Relaxed structures: Aem2 Ta3S2(010) on F-43m ZrCoBi(110)

2 cells of Ta3S2(010) on 3 of ZrCoBi(110), with [100] along [1-1-2]; the film is strained by +1.0% and −5.0% in the plane and +2.2% along its normal. The learned potential PET-MAD placed the film on the substrate, for up to three pairs of terminations. DFT then relaxed up to 6 Å on each side of the interface, with the rest of the substrate held and the rest of the film rigid, and the same atoms of each slab alone.

The interface (33 Bi, 33 Co, 32 S, 48 Ta and 33 Zr atoms), relaxed in r2SCAN+rVV10:
179
Lattice="4.361 6.1675 0 -8.7221 6.1675 0 0 0 53.76" pbc="T T F"
Bi -0.003 3.041 6.886
Bi -4.364 9.208 6.886
Bi -0.003 9.208 6.886
Co -2.184 4.608 7.324
Co 2.177 4.608 7.324
Zr -4.364 6.137 7.259
Zr -0.003 6.137 7.259
Co -2.184 10.776 7.324
Zr -4.364 12.304 7.259
Zr -2.181 3.105 9.215
Zr 2.18 3.105 9.215
Zr -2.181 9.273 9.215
Co -0.003 1.503 9.261
Co -4.364 7.671 9.261
Co -0.003 7.671 9.261
Bi -6.544 6.199 9.36
Bi -2.183 6.199 9.36
Bi 2.178 6.199 9.36
Bi -0.001 3.071 11.443
Bi -4.362 9.239 11.443
Bi -0.001 9.239 11.443
Co -2.182 4.622 11.489
Co 2.179 4.622 11.489
Zr -4.361 6.151 11.492
Zr 0 6.151 11.492
Co -2.182 10.79 11.489
Zr -4.361 12.318 11.492
Co 0 1.542 13.637
Zr -2.18 3.084 13.637
Zr 2.181 3.084 13.637
Bi -6.542 6.168 13.637
Bi -2.181 6.168 13.637
Bi 2.18 6.168 13.637
Co -4.361 7.709 13.637
Co 0 7.709 13.637
Zr -2.18 9.251 13.637
Zr 0 0 15.817
Bi -4.361 3.084 15.817
Bi 0 3.084 15.817
Co -6.542 4.626 15.817
Co -2.18 4.626 15.817
Co 2.18 4.626 15.817
Zr -4.361 6.168 15.817
Zr 0 6.168 15.817
Bi -4.361 9.251 15.817
Co 0 1.542 17.998
Zr -2.18 3.084 17.998
Zr 2.181 3.084 17.998
Bi -6.542 6.168 17.998
Bi -2.181 6.168 17.998
Bi 2.18 6.168 17.998
Co -4.361 7.709 17.998
Co 0 7.709 17.998
Zr -2.18 9.251 17.998
Zr 0 0 20.178
Bi -4.361 3.084 20.178
Bi 0 3.084 20.178
Co -6.542 4.626 20.178
Co -2.18 4.626 20.178
Co 2.18 4.626 20.178
Zr -4.361 6.168 20.178
Zr 0 6.168 20.178
Bi -4.361 9.251 20.178
Co 0 1.542 22.359
Zr -2.18 3.084 22.359
Zr 2.181 3.084 22.359
Bi -6.542 6.168 22.359
Bi -2.181 6.168 22.359
Bi 2.18 6.168 22.359
Co -4.361 7.709 22.359
Co 0 7.709 22.359
Zr -2.18 9.251 22.359
Zr -0.002 0.002 24.547
Bi -4.335 3.085 24.514
Bi -0.018 3.083 24.543
Co -6.538 4.632 24.531
Co -2.176 4.641 24.535
Zr -4.376 6.171 24.512
Bi -4.375 9.256 24.54
Co 2.171 4.638 24.592
Zr 0.015 6.168 24.56
Zr -2.117 9.282 26.647
Zr 2.115 3.107 26.73
Zr -2.204 3.157 26.737
Bi -6.548 6.197 26.72
Bi -2.227 6.228 26.668
Co -4.4 7.698 26.671
Co 0.021 7.717 26.73
Co 0.016 1.565 26.76
Bi 2.24 6.2 26.796
Bi -4.28 9.219 28.71
Co -6.555 4.708 28.828
Co -2.231 4.836 28.811
Zr -0.061 6.254 28.868
Bi -0.134 3.128 28.955
Bi -4.368 3.153 28.956
Zr -4.403 6.233 29.019
Co 2.261 4.718 29.132
Zr -8.569 6.283 29.112
S -2.07 6.342 30.581
S 1.829 6.799 30.577
S 2.372 3.427 30.848
S -2.645 10.325 30.863
Ta -0.264 7.739 31.837
S 0.51 0.852 31.911
S -5.198 6.56 31.908
Ta -3.34 8.14 31.902
Ta 0.966 4.95 32.037
S -0.904 3.431 32.086
S -3.813 3.858 32.101
Ta -4.678 10.901 32.072
Ta -2.008 5.423 32.943
Ta 2.632 7.372 32.918
Ta -6.026 4.341 33.035
Ta -6.359 8.453 32.978
Ta -3.678 3.174 34.428
Ta -0.181 3.528 34.429
Ta -8.067 6.31 34.378
Ta 0.327 6.421 34.406
Ta -4.525 6.638 34.376
Ta -1.865 7.929 34.397
Ta -4.021 9.505 34.439
Ta 2.481 4.842 34.458
Ta -1.7 1.205 35.869
Ta -6.061 4.289 35.869
Ta -1.993 5.427 35.866
Ta -6.355 8.511 35.866
S 0.563 0.799 36.764
S -0.877 3.42 36.761
S -3.798 3.883 36.764
S -5.238 6.503 36.761
Ta 0.965 4.971 36.883
Ta -0.29 7.796 36.889
Ta -3.396 8.055 36.883
Ta -4.651 10.88 36.889
S 2.368 3.382 38.079
S -1.993 6.466 38.079
S 1.679 7.02 38.077
S -2.682 10.103 38.077
S 0.189 4.917 39.557
S 3.864 5.474 39.557
S -4.172 8.001 39.557
S -0.497 8.557 39.557
Ta 1.897 6.244 40.745
Ta -1.211 6.507 40.749
Ta -2.465 9.328 40.745
Ta -5.572 9.591 40.749
S 1.306 1.877 40.867
S -1.618 2.336 40.865
S -3.055 4.961 40.867
S -5.979 5.42 40.865
Ta -3.878 2.747 41.765
Ta 0.188 3.879 41.77
Ta -8.239 5.831 41.765
Ta -4.173 6.963 41.77
Ta -1.486 1.637 43.215
Ta -5.847 4.721 43.215
Ta 2.489 4.89 43.189
Ta -2.33 5.064 43.216
Ta 0.289 6.406 43.189
Ta -1.872 7.974 43.189
Ta -6.691 8.148 43.216
Ta -4.072 9.49 43.189
Ta -3.876 2.769 44.658
Ta 0.171 3.867 44.662
Ta -8.236 5.853 44.658
Ta -4.19 6.951 44.662
S -1.625 2.304 45.606
S -3.006 4.981 45.608
S -5.986 5.388 45.606
Ta 1.867 6.241 45.6
Ta -1.192 6.548 45.598
S -7.367 8.065 45.608
Ta -2.494 9.325 45.6
Ta -5.553 9.632 45.598
S 0.216 5.025 46.914
S 3.772 5.424 46.915
S -4.146 8.109 46.914
S -0.589 8.508 46.915

The strained slab of Aem2 Ta3S2(010) alone (32 S and 48 Ta atoms), relaxed in r2SCAN+rVV10:
80
Lattice="4.361 6.1675 0 -8.7221 6.1675 0 0 0 30.24" pbc="T T F"
S 2.455 3.745 6.997
S -1.908 6.829 6.997
S 1.641 7.22 6.997
S -2.72 10.303 6.997
S 0.59 1.061 8.33
S -0.809 3.704 8.329
S -3.771 4.144 8.33
Ta 1.038 5.255 8.309
S -5.171 6.788 8.33
Ta -0.255 8.052 8.309
Ta -3.325 8.339 8.308
Ta -4.615 11.136 8.309
Ta -1.661 1.462 9.256
Ta -6.022 4.546 9.256
Ta -1.94 5.694 9.254
Ta -6.301 8.778 9.254
Ta -3.626 3.438 10.712
Ta -0.1 3.803 10.713
Ta 2.557 5.103 10.741
Ta -7.987 6.522 10.712
Ta 0.395 6.67 10.74
Ta -4.461 6.886 10.713
Ta -1.804 8.186 10.741
Ta -3.966 9.753 10.74
Ta -1.643 1.462 12.174
Ta -6.004 4.545 12.174
Ta -1.937 5.684 12.171
Ta -6.298 8.767 12.171
S 0.62 1.056 13.069
S -0.82 3.676 13.066
S -3.741 4.139 13.069
S -5.181 6.76 13.066
Ta 1.022 5.227 13.188
Ta -0.233 8.053 13.195
Ta -3.339 8.311 13.188
Ta -4.595 11.136 13.195
S 2.425 3.639 14.384
S -1.936 6.722 14.384
S 1.736 7.276 14.382
S -2.625 10.36 14.382
S 0.245 5.173 15.862
S 3.921 5.73 15.862
S -4.116 8.257 15.862
S -0.44 8.814 15.862
Ta 1.953 6.501 17.05
Ta -1.154 6.764 17.055
Ta -2.408 9.584 17.05
Ta -5.515 9.848 17.055
S 1.362 2.134 17.172
S -1.561 2.593 17.17
S -2.999 5.217 17.172
S -5.923 5.676 17.17
Ta -3.822 3.004 18.07
Ta 0.245 4.136 18.075
Ta -8.183 6.087 18.07
Ta -4.117 7.219 18.075
Ta -1.429 1.894 19.521
Ta -5.79 4.978 19.521
Ta 2.546 5.147 19.494
Ta -2.273 5.321 19.521
Ta 0.346 6.663 19.494
Ta -1.815 8.23 19.494
Ta -6.634 8.404 19.521
Ta -4.015 9.746 19.494
Ta -3.819 3.026 20.963
Ta 0.227 4.124 20.967
Ta -8.18 6.11 20.963
Ta -4.134 7.207 20.967
S 1.412 2.154 21.913
S -1.568 2.561 21.911
S -2.949 5.238 21.913
S -5.929 5.644 21.911
Ta 1.923 6.498 21.906
Ta -1.135 6.805 21.903
Ta -2.438 9.582 21.906
Ta -5.496 9.889 21.903
S 0.272 5.282 23.22
S 3.829 5.681 23.22
S -4.089 8.366 23.22
S -0.532 8.764 23.22
